Relaxed structures from a DFT study of Cl on O's site in amorphous In-Ga-Zn oxide (In:Ga:Zn = 1:3:2)

They can include metastable forms and reference structures, such as a clean host or a free molecule. Learned potentials proposed many of the starting structures, and made any amorphous part.

A periodic cell (ClGa36In12O95Zn24, charge +1), relaxed in r2SCAN:
168
Lattice="12.7676 0 0 0 12.7676 0 0 0 12.7676" pbc="T T T"
O 8.83 6.261 0.192
O 11.383 0.334 0.359
O 3.506 4.403 0.385
Ga 7.202 7.112 0.431
Ga 8.972 4.002 0.488
O 5.572 6.289 0.454
In 12.406 4.319 0.606
O 4.25 9.026 0.727
Zn 9.504 0.411 0.973
O 0.502 8.415 0.95
Ga 2.335 9.059 0.96
Ga 11.823 9.488 1.119
Cl 7.064 9.647 1.105
Ga 9.136 10.386 1.065
O 6.718 0.757 1.154
Ga 12.618 1.356 1.237
O 9.003 2.209 1.303
O 11.562 6.331 1.282
O 10.081 8.849 1.327
O 2.539 7.191 1.444
O 6.568 3.832 1.475
Zn 2.497 12.305 1.602
O 1.185 5.144 1.744
Ga 5.461 12.346 1.651
Zn 4.418 7.002 1.944
Ga 7.297 2.251 2.014
O 2.523 2.567 2.104
O 11.918 2.849 2.101
Ga 0.547 6.877 2.056
In 9.623 6.661 2.229
O 9.413 4.527 2.312
O 2.491 10.409 2.342
O 0.85 0.31 2.364
O 7.455 6.976 2.353
Zn 4.556 9.857 2.408
O 9.143 11.631 2.427
Ga 2.689 4.319 2.531
O 4.047 0.192 2.652
Zn 6.276 5.128 2.803
O 11.98 10.289 2.76
O 4.232 5.299 3.05
O 5.767 11.204 3.128
Ga 10.561 3.397 3.231
O 5.13 8.254 3.386
Zn 2.072 1.562 3.681
In 0.867 11.305 3.657
O 7.102 2.069 3.84
O 0.272 7.6 3.767
Zn 10.464 11.421 3.811
Zn 11.39 8.615 3.905
Zn 7.574 11.036 3.868
Ga 6.827 7.684 4.049
O 10.121 1.889 4.247
O 1.888 4.702 4.236
O 10.013 7.239 4.165
O 7.832 9.184 4.447
Ga 4.224 12.081 4.376
O 11.427 4.416 4.563
O 6.607 5.858 4.558
O 11.997 12.217 4.733
O 2.344 12.527 4.669
Zn 5.428 1.925 4.822
Zn 3.447 5.803 4.754
Ga 8.461 1.404 4.872
O 2.958 7.652 4.95
O 3.577 2.397 5.019
Ga 0.417 4.012 5.008
O 8.612 12.276 4.985
O 0.702 2.155 5.148
Ga 4.389 8.739 5.082
O 10.673 9.92 5.146
Ga 1.243 8.152 5.24
O 3.82 10.437 5.249
Zn 10.086 5.697 5.427
O 5.519 0.073 5.474
O 1.026 10.019 5.468
In 11.631 1.255 5.64
O 8.702 4.359 5.905
O 5.843 8.077 5.931
Ga 6.954 4.835 6.037
In 9.18 8.772 5.988
O 5.787 3.353 6.33
Zn 2.324 1.163 6.354
Ga 3.86 3.478 6.529
Ga 2.392 11.027 6.538
In 11.949 10.963 6.531
O 3.441 5.275 6.643
O 8.398 1.606 6.716
O 0.486 4.595 6.803
O 9.754 7.038 6.87
O 0.944 7.387 6.883
Ga 8.769 12.21 6.867
O 3.388 12.462 7.122
O 10.585 12.584 7.138
Ga 1.799 5.817 7.345
O 0.819 12.188 7.29
Ga 5.232 12.378 7.337
O 11.288 2.36 7.363
Zn 9.35 3.305 7.41
O 8.837 10.296 7.463
O 6.499 5.724 7.621
Ga 5.839 7.441 7.623
Zn 6.752 2.071 7.681
O 2.839 2.553 7.727
O 7.178 12.188 7.771
Ga 12.136 3.846 8.018
O 11.752 9.518 7.959
O 5.259 10.538 7.963
O 2.38 9.872 8.056
Zn 0.73 8.769 8.307
O 10.477 4.65 8.398
Ga 7.096 10.389 8.387
O 5.363 1.117 8.504
O 4.299 7.655 8.591
O 7.038 8.491 8.567
Zn 10.856 0.94 8.814
Ga 4.002 9.488 8.846
O 7.643 3.341 8.936
In 10.089 6.701 8.855
Zn 10.252 10.044 9.02
Ga 1.158 12.281 9.098
O 1.873 5.765 9.154
Ga 6.914 5.02 9.322
In 3.716 1.761 9.488
O 12.628 3.736 9.778
Zn 3.75 6.09 9.759
O 2.814 12.606 9.814
O 12.678 0.818 9.91
O 8.232 6.171 9.873
O 10.148 11.908 9.87
O 9.602 8.49 9.959
O 10.008 2.192 10.081
O 0.314 11.037 10.134
Ga 7.849 7.991 10.157
O 0.691 8.129 10.16
O 5.351 5.013 10.275
O 7.444 10.621 10.252
Zn 10.756 4.01 10.38
O 11.427 6.226 10.432
Ga 0.558 6.282 10.368
Ga 8.264 2.473 10.506
O 4.382 9.823 10.643
Ga 0.637 2.364 10.685
O 2.406 2.702 10.715
Ga 8.534 11.991 10.777
O 7.6 0.791 10.866
Ga 0.527 9.562 11.23
O 3.228 6.89 11.431
In 11.664 12.102 11.354
In 3.323 11.501 11.506
O 6.715 8.129 11.601
Zn 6.103 10.246 11.592
O 4.863 2.283 11.729
O 7.75 3.671 11.827
Zn 4.652 8.025 11.847
Zn 6.068 0.861 12.019
O 0.837 5.491 11.977
Zn 10.632 6.391 12.176
O 1.967 10.092 12.228
O 11.794 10.152 12.191
In 5.551 4.271 12.309
O 10.577 4.257 12.304
O 9.145 11.644 12.494
O 0.517 2.455 12.58
O 5.246 11.806 12.564
O 2.59 0.287 12.669
In 2.912 2.36 12.764
Ga 2.464 5.886 12.757

A periodic cell (ClGa36In12O95Zn24, charge +1), relaxed in HSE06:
168
Lattice="12.7676 0 0 0 12.7676 0 0 0 12.7676" pbc="T T T"
O 8.842 6.288 0.198
O 11.392 0.354 0.339
O 3.475 4.429 0.399
Ga 7.214 7.119 0.439
Ga 9.001 3.984 0.491
O 5.586 6.298 0.47
In 12.424 4.324 0.599
O 4.246 9.027 0.738
Zn 9.517 0.407 0.989
O 0.502 8.427 0.963
Ga 2.333 9.068 0.967
Ga 11.825 9.492 1.142
Cl 7.067 9.65 1.102
Ga 9.135 10.389 1.065
O 6.768 0.729 1.2
Ga 12.635 1.365 1.212
O 9.014 2.208 1.313
O 11.563 6.341 1.278
O 2.531 7.202 1.44
O 10.086 8.867 1.35
O 6.597 3.844 1.501
Zn 2.5 12.32 1.603
O 1.172 5.16 1.744
Ga 5.482 12.343 1.66
Zn 4.41 7.015 1.944
Ga 7.308 2.256 2.022
O 2.526 2.571 2.073
O 11.923 2.851 2.075
Ga 0.536 6.884 2.057
In 9.627 6.653 2.224
O 9.439 4.527 2.299
O 2.485 10.418 2.343
O 0.844 0.309 2.35
O 7.464 6.989 2.36
Zn 4.548 9.854 2.42
O 9.156 11.624 2.429
Ga 2.699 4.327 2.481
O 4.06 0.178 2.646
Zn 6.275 5.14 2.818
O 11.994 10.293 2.777
O 4.229 5.309 3.041
O 5.77 11.194 3.127
Ga 10.58 3.395 3.219
O 5.132 8.259 3.401
Zn 2.062 1.583 3.648
In 0.868 11.316 3.659
O 7.115 2.077 3.848
O 0.272 7.604 3.771
Zn 10.478 11.408 3.808
Zn 11.382 8.602 3.913
Zn 7.578 11.026 3.875
Ga 6.83 7.688 4.054
O 1.887 4.673 4.205
O 10.011 7.226 4.151
O 10.123 1.901 4.251
Ga 4.213 12.077 4.367
O 7.831 9.177 4.482
O 11.429 4.413 4.554
O 6.619 5.87 4.572
O 2.342 12.54 4.646
Zn 3.4 5.816 4.727
O 12 12.222 4.739
Zn 5.438 1.923 4.817
Ga 8.466 1.408 4.879
O 2.952 7.668 4.944
O 3.585 2.394 4.982
Ga 0.416 4.014 4.997
O 8.606 12.284 4.988
O 0.68 2.156 5.12
Ga 4.387 8.743 5.091
Ga 1.241 8.166 5.24
O 10.672 9.915 5.151
O 3.815 10.443 5.255
Zn 10.076 5.7 5.428
O 5.503 0.07 5.461
O 1.032 10.029 5.464
In 11.622 1.259 5.629
O 8.686 4.381 5.941
O 5.826 8.08 5.947
In 9.187 8.78 6.005
Ga 6.939 4.848 6.055
Zn 2.307 1.147 6.276
O 5.765 3.364 6.328
Ga 3.836 3.482 6.477
In 11.944 10.968 6.52
O 3.41 5.267 6.617
Ga 2.391 11.02 6.559
O 8.387 1.613 6.718
O 0.478 4.597 6.792
O 9.773 7.058 6.877
O 0.95 7.392 6.877
Ga 8.767 12.208 6.862
O 3.383 12.473 7.119
O 10.579 12.582 7.133
Ga 1.786 5.817 7.343
O 0.816 12.155 7.297
Ga 5.238 12.362 7.31
O 11.299 2.349 7.352
Zn 9.351 3.304 7.421
O 8.831 10.298 7.465
O 2.777 2.548 7.639
O 6.472 5.727 7.638
Ga 5.836 7.451 7.636
Zn 6.734 2.088 7.685
O 7.172 12.181 7.751
O 11.754 9.538 7.944
Ga 12.146 3.83 8.01
O 5.257 10.54 7.969
O 2.385 9.863 8.063
Zn 0.72 8.769 8.31
O 10.499 4.645 8.392
Ga 7.095 10.395 8.393
O 5.342 1.102 8.48
O 4.307 7.666 8.612
O 7.032 8.501 8.58
Zn 10.864 0.939 8.815
In 10.077 6.68 8.854
Ga 4.004 9.494 8.86
O 7.615 3.344 8.952
Zn 10.252 10.038 9.015
Ga 1.108 12.223 9.107
O 1.865 5.771 9.151
In 3.591 1.626 9.305
Ga 6.894 5.022 9.338
O 12.653 3.691 9.762
Zn 3.75 6.094 9.771
O 2.776 12.511 9.798
O 12.681 0.792 9.922
O 8.224 6.172 9.856
O 9.6 8.474 9.943
O 10.143 11.912 9.881
O 9.994 2.209 10.05
O 0.256 11.005 10.143
Ga 7.851 7.986 10.157
O 0.671 8.133 10.169
O 5.359 5.031 10.32
O 7.445 10.645 10.25
Zn 10.79 3.998 10.38
O 11.428 6.212 10.418
Ga 0.555 6.292 10.366
Ga 8.263 2.487 10.512
Ga 0.669 2.334 10.681
O 2.46 2.584 10.677
O 4.391 9.839 10.652
Ga 8.535 12.004 10.784
O 7.606 0.804 10.88
Ga 0.518 9.555 11.252
O 3.231 6.906 11.434
In 11.642 12.086 11.366
In 3.33 11.494 11.527
O 6.731 8.134 11.609
Zn 6.113 10.262 11.592
O 7.781 3.679 11.841
Zn 4.66 8.033 11.857
O 4.922 2.327 11.951
O 0.837 5.504 11.972
Zn 6.1 0.879 12.065
Zn 10.641 6.384 12.175
O 1.972 10.082 12.222
O 11.802 10.159 12.222
O 10.601 4.259 12.306
In 5.559 4.293 12.357
O 9.154 11.642 12.494
O 0.544 2.465 12.564
O 5.253 11.818 12.578
O 2.598 0.28 12.661
In 2.954 2.351 12.752
Ga 2.457 5.911 12.753

A periodic cell (ClGa36In12O95Zn24, charge -1), relaxed in r2SCAN:
168
Lattice="12.7676 0 0 0 12.7676 0 0 0 12.7676" pbc="T T T"
In 2.894 2.396 0.009
Ga 2.465 5.931 0.037
O 8.732 5.955 0.248
O 11.33 0.409 0.341
O 3.514 4.427 0.316
Ga 7.254 7.095 0.37
Ga 8.962 3.975 0.513
In 12.419 4.342 0.616
O 5.742 6.106 0.741
O 4.43 9.053 0.81
Ga 8.226 10.476 1.01
Zn 9.484 0.331 1.055
O 6.684 0.67 1.143
O 0.518 8.539 1.099
Ga 2.438 9.171 1.177
Ga 12.57 1.385 1.265
O 11.562 6.255 1.26
Ga 11.752 9.563 1.278
O 8.979 2.174 1.353
O 2.585 7.279 1.432
O 6.344 3.612 1.498
Zn 2.473 12.336 1.622
O 1.215 5.238 1.745
Ga 5.425 12.248 1.658
Zn 6.036 9.526 1.813
Zn 4.443 7.108 1.93
Ga 7.261 2.153 2.023
O 2.576 2.638 2.128
O 11.91 2.898 2.133
Ga 0.467 6.949 2.062
In 9.616 6.669 2.246
O 7.628 7.549 2.174
O 10.474 8.641 2.194
O 0.89 0.487 2.418
O 9.374 4.519 2.365
O 2.349 10.55 2.407
O 8.969 11.525 2.413
O 11.969 10.875 2.498
Ga 2.627 4.369 2.611
O 4.067 0.187 2.666
Zn 6.041 5.028 2.679
O 4.136 5.368 3.098
O 5.811 11.109 3.086
Ga 10.533 3.409 3.259
O 5.329 8.289 3.272
Zn 2.083 1.605 3.703
Zn 10.451 11.265 3.677
In 0.807 11.419 3.658
O 0.158 7.55 3.834
O 7.071 2.018 3.856
Zn 7.581 11.041 3.933
Ga 6.977 7.65 3.999
Zn 11.169 8.361 3.973
O 10.1 1.909 4.282
O 1.818 4.728 4.3
O 6.747 5.797 4.328
O 9.637 7.082 4.308
Ga 4.205 11.968 4.298
O 11.386 4.414 4.615
O 2.905 7.765 4.663
O 7.721 9.214 4.668
O 2.339 12.528 4.708
Zn 5.365 1.874 4.784
Zn 3.353 5.912 4.791
Ga 4.417 8.779 4.832
O 11.906 12.223 4.779
Ga 8.443 1.397 4.885
O 3.536 2.418 5.007
O 8.612 12.289 5.018
Ga 0.363 4.016 5.076
O 10.684 9.839 5.123
O 0.674 2.169 5.213
Ga 1.225 8.216 5.195
O 3.835 10.419 5.282
O 5.466 0.032 5.427
Zn 10.009 5.621 5.508
O 1 10.065 5.46
In 11.594 1.252 5.678
O 5.64 7.856 5.828
Ga 6.905 4.872 5.937
O 8.63 4.321 5.984
In 9.178 8.732 6.069
O 5.735 3.399 6.256
Zn 2.296 1.168 6.381
Ga 3.821 3.51 6.502
In 11.922 10.964 6.501
Ga 2.375 11.057 6.499
O 3.387 5.312 6.646
O 8.359 1.6 6.734
O 0.411 4.65 6.86
O 9.895 7.025 6.919
O 1.039 7.469 6.872
Ga 8.737 12.22 6.886
O 3.353 12.474 7.155
O 10.547 12.575 7.205
O 0.778 12.221 7.316
Ga 5.202 12.389 7.295
O 11.257 2.361 7.395
Ga 1.755 5.852 7.377
Zn 9.294 3.27 7.481
O 8.809 10.316 7.463
Zn 6.701 2.135 7.625
O 6.468 5.747 7.56
Ga 5.725 7.448 7.571
O 2.828 2.596 7.729
O 7.135 12.187 7.775
O 5.23 10.543 7.908
O 11.799 9.616 8.013
Ga 12.087 3.846 8.067
O 2.343 9.948 8.076
O 5.317 1.169 8.416
Zn 0.74 8.809 8.357
Ga 7.055 10.386 8.372
O 10.411 4.606 8.481
O 6.919 8.49 8.543
O 4.215 7.669 8.595
Ga 3.976 9.521 8.807
Zn 10.843 0.907 8.856
O 7.581 3.37 8.933
In 10.021 6.648 8.907
Zn 10.243 10.1 8.999
Ga 1.161 12.257 9.111
O 1.817 5.794 9.185
Ga 6.858 5.061 9.279
In 3.725 1.805 9.507
O 9.483 8.503 9.665
O 12.579 3.707 9.82
Zn 3.717 6.095 9.78
O 2.808 12.661 9.823
O 12.648 0.794 9.94
O 8.125 6.22 9.925
O 10.142 11.881 9.96
O 9.913 2.155 10.053
Ga 7.767 8.078 10.167
O 0.682 8.161 10.22
O 7.416 10.575 10.246
O 5.309 4.993 10.255
O 0.458 11.054 10.303
Zn 10.706 3.932 10.431
Ga 0.506 6.319 10.41
Ga 8.17 2.442 10.486
O 11.383 6.244 10.483
O 4.386 9.903 10.589
O 7.469 0.761 10.738
Ga 0.615 2.338 10.711
O 2.37 2.719 10.717
Ga 8.476 11.994 10.782
Ga 0.586 9.536 11.396
In 11.688 12.062 11.42
O 3.273 6.88 11.46
In 3.28 11.538 11.504
O 4.825 2.245 11.658
O 6.577 8.145 11.65
Zn 6.129 10.238 11.687
Zn 4.426 8.277 11.796
O 7.697 3.569 11.868
Zn 6.046 0.844 12.039
O 0.848 5.519 11.995
Zn 10.538 6.371 12.22
In 5.546 4.235 12.304
O 10.58 4.177 12.324
O 2.136 9.971 12.279
O 11.845 10.15 12.294
Cl 9.311 8.715 12.435
O 8.873 11.744 12.547
O 0.513 2.471 12.608
O 5.199 11.778 12.555
O 2.559 0.317 12.687

A periodic cell (ClGa36In12O95Zn24, charge -1), relaxed in HSE06:
168
Lattice="12.7676 0 0 0 12.7676 0 0 0 12.7676" pbc="T T T"
Ga 2.457 5.934 0.031
O 11.344 0.409 0.332
O 3.504 4.432 0.312
O 8.74 5.964 0.253
Ga 7.262 7.094 0.38
Ga 8.972 3.982 0.511
In 12.42 4.347 0.608
O 5.744 6.116 0.739
O 4.42 9.049 0.817
Ga 8.237 10.482 1.01
Zn 9.495 0.339 1.052
O 0.518 8.534 1.079
O 6.678 0.685 1.163
Ga 2.431 9.175 1.172
Ga 12.578 1.394 1.25
O 11.568 6.253 1.258
Ga 11.761 9.559 1.284
O 8.976 2.179 1.351
O 2.575 7.283 1.427
O 6.363 3.631 1.505
Zn 2.471 12.35 1.628
O 1.214 5.242 1.726
Ga 5.438 12.249 1.665
Zn 6.018 9.521 1.828
Zn 4.433 7.111 1.929
Ga 7.265 2.168 2.027
O 2.582 2.634 2.106
O 11.907 2.902 2.113
Ga 0.47 6.952 2.051
In 9.623 6.667 2.246
O 7.632 7.53 2.186
O 10.486 8.63 2.185
O 0.88 0.488 2.409
O 9.391 4.521 2.357
O 2.329 10.553 2.397
O 8.988 11.517 2.414
O 11.99 10.848 2.521
Ga 2.628 4.365 2.578
O 4.073 0.165 2.669
Zn 6.036 5.041 2.687
O 4.125 5.365 3.086
O 5.827 11.108 3.083
Ga 10.543 3.411 3.253
O 5.325 8.279 3.287
Zn 2.071 1.618 3.69
Zn 10.469 11.256 3.678
In 0.815 11.426 3.664
O 0.18 7.566 3.82
O 7.075 2.025 3.858
Zn 7.596 11.031 3.928
Ga 6.975 7.649 4.003
Zn 11.179 8.357 3.966
O 10.096 1.918 4.284
O 1.804 4.708 4.266
O 6.737 5.804 4.35
O 9.67 7.071 4.298
Ga 4.192 11.972 4.306
O 11.386 4.405 4.614
O 2.911 7.765 4.697
O 7.746 9.197 4.663
O 2.335 12.543 4.696
Zn 5.366 1.876 4.787
Zn 3.312 5.901 4.77
Ga 4.42 8.777 4.848
O 11.914 12.228 4.787
Ga 8.441 1.402 4.89
O 3.535 2.419 5.002
O 8.602 12.297 5.019
Ga 0.36 4.012 5.07
O 10.697 9.835 5.128
O 0.656 2.168 5.2
Ga 1.228 8.224 5.196
O 3.826 10.419 5.276
O 5.449 0.035 5.43
Zn 10.001 5.621 5.515
O 1.007 10.071 5.462
In 11.584 1.256 5.665
O 5.657 7.893 5.848
O 8.616 4.336 6.01
Ga 6.894 4.876 5.954
In 9.193 8.74 6.063
O 5.723 3.404 6.264
Zn 2.307 1.152 6.355
Ga 3.809 3.507 6.493
Ga 2.374 11.038 6.522
In 11.925 10.973 6.5
O 3.356 5.297 6.629
O 8.348 1.603 6.733
O 0.412 4.639 6.854
O 9.876 7.04 6.925
O 1.023 7.465 6.865
Ga 8.735 12.216 6.88
O 3.354 12.46 7.149
O 10.541 12.573 7.2
O 0.785 12.192 7.331
Ga 5.203 12.377 7.292
O 11.259 2.354 7.382
Ga 1.74 5.853 7.374
Zn 9.289 3.268 7.492
O 8.804 10.31 7.457
Zn 6.689 2.138 7.635
O 6.448 5.751 7.571
Ga 5.734 7.461 7.581
O 2.829 2.574 7.711
O 7.134 12.178 7.76
O 5.233 10.541 7.922
O 11.797 9.633 8.004
Ga 12.085 3.836 8.056
O 2.353 9.926 8.081
O 5.311 1.15 8.422
Zn 0.729 8.809 8.358
Ga 7.059 10.389 8.377
O 10.426 4.615 8.463
O 4.229 7.674 8.605
O 6.916 8.498 8.566
Ga 3.983 9.52 8.821
Zn 10.847 0.908 8.855
O 7.559 3.374 8.942
In 10.014 6.645 8.901
Zn 10.235 10.093 8.994
Ga 1.143 12.239 9.127
O 1.807 5.808 9.179
Ga 6.846 5.064 9.287
In 3.691 1.755 9.465
O 9.484 8.493 9.674
O 12.584 3.68 9.802
Zn 3.713 6.104 9.786
O 2.797 12.623 9.828
O 12.648 0.783 9.948
O 8.125 6.217 9.909
O 9.898 2.179 10.02
O 10.139 11.886 9.97
Ga 7.773 8.066 10.173
O 0.664 8.168 10.229
O 7.42 10.6 10.242
O 5.316 5.01 10.281
O 0.428 11.047 10.31
Zn 10.722 3.936 10.423
Ga 0.501 6.331 10.409
Ga 8.166 2.456 10.489
O 11.38 6.239 10.468
O 4.388 9.904 10.602
Ga 0.619 2.327 10.71
O 2.381 2.669 10.703
O 7.478 0.776 10.755
Ga 8.476 12.008 10.787
Ga 0.582 9.539 11.407
In 11.674 12.05 11.425
O 3.267 6.887 11.464
In 3.292 11.536 11.52
O 4.835 2.266 11.7
O 6.593 8.146 11.659
Zn 6.136 10.246 11.674
Zn 4.44 8.268 11.806
O 7.706 3.58 11.872
O 0.843 5.524 11.986
Zn 6.052 0.858 12.056
Zn 10.548 6.375 12.219
In 5.546 4.24 12.318
O 10.588 4.183 12.32
O 2.134 9.982 12.277
O 11.847 10.155 12.308
Cl 9.313 8.718 12.441
O 8.875 11.752 12.548
O 0.518 2.478 12.599
O 5.207 11.781 12.565
O 2.584 0.318 12.687
In 2.913 2.393 12.762
